Relaxed structures: Immm Nb3B4(001) on Fm-3m Co2FeGa(111)

4 cells of Nb3B4(001) on 3 of Co2FeGa(111), with [210] along [1-21]; the film is strained by +5.0% and −4.6% in the plane and −0.2% along its normal. The learned potential PET-MAD placed the film on the substrate, for up to three pairs of terminations. DFT then relaxed up to 6 Å on each side of the interface, with the rest of the substrate held and the rest of the film rigid, and the same atoms of each slab alone.

The interface (32 B, 24 Co, 12 Fe, 12 Ga and 24 Nb atoms), relaxed in r2SCAN+rVV10:
104
Lattice="0 6.9235 0 -5.9959 -3.4617 0 0 0 40.32" pbc="T T F"
Ga -3.997 -2.308 7.25
Ga -1.999 1.154 7.25
Ga 0 4.616 7.25
Co -1.999 -1.154 8.066
Co -3.997 2.308 8.066
Co 0 2.308 8.066
Fe -3.997 0 8.882
Fe 0 0 8.882
Fe -1.999 3.462 8.882
Co -3.997 -2.308 9.698
Co -1.999 1.154 9.698
Co 0 4.616 9.698
Ga -1.999 -1.154 10.514
Ga -3.997 2.308 10.514
Ga 0 2.308 10.514
Co -3.997 0 11.33
Co 0 0 11.33
Co -1.999 3.462 11.33
Fe -3.997 -2.308 12.146
Fe -1.999 1.154 12.146
Fe 0 4.616 12.146
Co -1.999 -1.154 12.962
Co -3.997 2.308 12.962
Co 0 2.308 12.962
Ga -3.997 0 13.778
Ga 0 0 13.778
Ga -1.999 3.462 13.778
Co -5.994 1.152 14.616
Co -2.002 1.156 14.615
Co -3.995 4.615 14.616
Fe -1.988 -1.144 15.424
Fe -4.011 2.316 15.426
Fe -0.003 2.294 15.424
Co -4 0.003 16.194
Co -2.002 3.463 16.193
Co -5.987 3.457 16.284
Ga -3.988 -2.289 17.064
Ga -2.012 1.162 17.058
Ga -0.012 4.599 17.064
Co -1.961 -1.103 17.986
Co -4.033 2.329 18.019
Co -0.025 2.251 17.986
Fe -4.014 0.056 18.512
Fe -2.055 3.449 18.511
Fe -5.942 3.432 18.741
Co -3.86 -1.982 19.507
Co -2.061 1.191 19.526
Co -0.215 4.335 19.508
Nb -5.938 -1.712 20.878
Nb -1.484 6.003 20.879
Nb -4.338 0.86 20.984
Nb -2.91 3.332 20.984
B -3.677 -1.365 21.706
B -2.123 1.229 21.728
B -0.653 3.872 21.706
B -5.186 2.997 21.76
B -2.903 -0.065 22.638
B -5.921 1.701 22.642
B -1.392 2.551 22.638
B -4.431 4.282 22.641
Nb -5.162 -0.476 23.534
Nb -0.663 0.386 23.531
Nb -2.166 4.713 23.534
Nb -3.656 2.114 23.576
B -2.909 -0.051 24.456
B -5.915 1.689 24.456
B -1.407 2.55 24.456
B -4.417 4.283 24.456
B -3.664 -1.345 25.411
B -2.159 1.25 25.414
B -5.165 2.986 25.405
B -0.664 3.851 25.411
Nb -5.911 -1.777 26.129
Nb -4.412 0.82 26.129
Nb -2.913 3.416 26.129
Nb -1.414 6.012 26.129
Nb -3.664 -1.344 27.998
Nb -2.165 1.252 27.998
Nb -5.163 2.983 27.998
Nb -0.666 3.849 27.998
B -5.913 -1.778 28.708
B -4.414 0.819 28.708
B -2.915 3.415 28.708
B -1.416 6.011 28.708
B -5.163 -0.48 29.654
B -0.666 0.385 29.654
B -3.664 2.116 29.654
B -2.166 4.712 29.654
Nb -2.914 -0.046 30.562
Nb -5.912 1.685 30.562
Nb -1.415 2.55 30.562
Nb -4.413 4.281 30.562
B -5.162 -0.48 31.458
B -0.665 0.386 31.458
B -3.663 2.117 31.458
B -2.164 4.713 31.458
B -5.913 -1.778 32.388
B -4.415 0.819 32.388
B -2.915 3.415 32.388
B -1.417 6.011 32.388
Nb -3.666 -1.345 33.077
Nb -2.167 1.251 33.077
Nb -5.165 2.982 33.077
Nb -0.668 3.847 33.077

The strained slab of Immm Nb3B4(001) alone (32 B and 24 Nb atoms), relaxed in r2SCAN+rVV10:
56
Lattice="0 6.9235 0 -5.9959 -3.4617 0 0 0 25.6" pbc="T T F"
Nb -5.804 -1.817 6.761
Nb -4.305 0.779 6.761
Nb -2.806 3.376 6.761
Nb -1.307 5.972 6.761
B -3.556 -1.384 7.436
B -2.057 1.212 7.436
B -5.055 2.943 7.436
B -0.558 3.809 7.436
B -2.806 -0.086 8.347
B -5.804 1.645 8.347
B -1.307 2.511 8.347
B -4.305 4.241 8.347
Nb -5.054 -0.518 9.276
Nb -0.557 0.347 9.276
Nb -3.556 2.078 9.276
Nb -2.057 4.674 9.276
B -2.806 -0.086 10.19
B -5.804 1.645 10.19
B -1.307 2.511 10.19
B -4.305 4.241 10.19
B -3.555 -1.384 11.137
B -2.056 1.212 11.137
B -5.054 2.943 11.137
B -0.557 3.809 11.137
Nb -5.804 -1.817 11.866
Nb -4.305 0.78 11.866
Nb -2.806 3.376 11.866
Nb -1.307 5.972 11.866
Nb -3.557 -1.384 13.735
Nb -2.058 1.212 13.735
Nb -5.056 2.943 13.735
Nb -0.559 3.809 13.735
B -5.806 -1.817 14.445
B -4.307 0.779 14.445
B -2.808 3.375 14.445
B -1.309 5.971 14.445
B -5.056 -0.52 15.392
B -0.56 0.345 15.392
B -3.557 2.076 15.392
B -2.059 4.673 15.392
Nb -2.807 -0.086 16.299
Nb -5.805 1.645 16.299
Nb -1.308 2.51 16.299
Nb -4.306 4.241 16.299
B -5.055 -0.52 17.196
B -0.558 0.346 17.196
B -3.556 2.077 17.196
B -2.057 4.673 17.196
B -5.806 -1.818 18.126
B -4.308 0.779 18.126
B -2.809 3.375 18.126
B -1.31 5.971 18.126
Nb -3.559 -1.385 18.814
Nb -2.06 1.211 18.814
Nb -5.058 2.942 18.814
Nb -0.561 3.808 18.814

The interface (32 B, 24 Co, 12 Fe, 12 Ga and 24 Nb atoms), relaxed in r2SCAN+rVV10:
104
Lattice="0 6.9235 0 -5.9959 -3.4617 0 0 0 40.32" pbc="T T F"
Co -3.997 -2.308 7.104
Co -1.999 1.154 7.104
Co 0 4.616 7.104
Fe -1.999 -1.154 7.919
Fe -3.997 2.308 7.919
Fe 0 2.308 7.919
Co -3.997 0 8.735
Co 0 0 8.735
Co -1.999 3.462 8.735
Ga -3.997 -2.308 9.551
Ga -1.999 1.154 9.551
Ga 0 4.616 9.551
Co -1.999 -1.154 10.367
Co -3.997 2.308 10.367
Co 0 2.308 10.367
Fe -3.997 0 11.183
Fe 0 0 11.183
Fe -1.999 3.462 11.183
Co -3.997 -2.308 11.999
Co -1.999 1.154 11.999
Co 0 4.616 11.999
Ga -1.999 -1.154 12.815
Ga -3.997 2.308 12.815
Ga 0 2.308 12.815
Co -3.997 0 13.631
Co 0 0 13.631
Co -1.999 3.462 13.631
Fe -5.994 1.155 14.415
Fe -1.996 1.155 14.45
Fe -3.995 4.615 14.448
Co -4.001 2.315 15.286
Co -0.005 2.31 15.285
Co -1.981 5.764 15.291
Ga -3.976 -0.009 16.041
Ga -5.988 -3.447 16.098
Ga -2.004 3.454 16.093
Co -5.98 1.149 16.801
Co -1.995 1.152 16.927
Co -3.986 4.622 16.922
Fe -5.994 -1.177 17.746
Fe -3.976 2.325 17.746
Fe -1.958 5.762 17.754
Co -4.017 0.025 18.469
Co -5.959 -3.402 18.628
Co -2.03 3.417 18.616
Ga 0 4.602 19.084
Ga -3.899 -2.135 19.346
Ga -2.085 1.028 19.363
Nb -1.485 5.547 20.996
Nb -5.987 -2.224 21.071
Nb -4.457 0.348 21.056
Nb -2.99 2.949 21.082
B -3.734 -1.807 21.873
B -2.23 0.792 21.872
B -5.235 2.521 21.886
B -0.733 3.392 21.888
B -2.973 -0.512 22.747
B -5.989 1.23 22.758
B -1.489 2.096 22.766
B -4.493 3.825 22.765
Nb -5.236 -0.934 23.685
Nb -0.739 -0.075 23.673
Nb -3.738 1.66 23.687
Nb -2.235 4.261 23.674
B -2.983 -0.505 24.59
B -5.985 1.228 24.593
B -1.487 2.092 24.595
B -4.485 3.825 24.594
B -3.731 -1.802 25.543
B -2.233 0.791 25.544
B -5.233 2.524 25.542
B -0.735 3.391 25.542
Nb -5.981 -2.236 26.27
Nb -4.482 0.361 26.27
Nb -2.983 2.957 26.27
Nb -1.484 5.553 26.27
Nb -3.734 -1.803 28.139
Nb -2.235 0.794 28.139
Nb -5.233 2.524 28.139
Nb -0.736 3.39 28.139
B -5.983 -2.236 28.849
B -4.484 0.36 28.849
B -2.985 2.956 28.849
B -1.486 5.553 28.849
B -5.234 -0.939 29.795
B -0.737 -0.074 29.795
B -3.735 1.657 29.795
B -2.236 4.254 29.795
Nb -2.984 -0.505 30.703
Nb -5.982 1.226 30.703
Nb -1.485 2.091 30.703
Nb -4.483 3.822 30.703
B -5.232 -0.938 31.6
B -0.735 -0.073 31.6
B -3.733 1.658 31.6
B -2.234 4.254 31.6
B -5.984 -2.236 32.529
B -4.485 0.36 32.529
B -2.986 2.956 32.529
B -1.487 5.552 32.529
Nb -3.736 -1.804 33.218
Nb -2.237 0.792 33.218
Nb -5.235 2.523 33.218
Nb -0.739 3.389 33.218
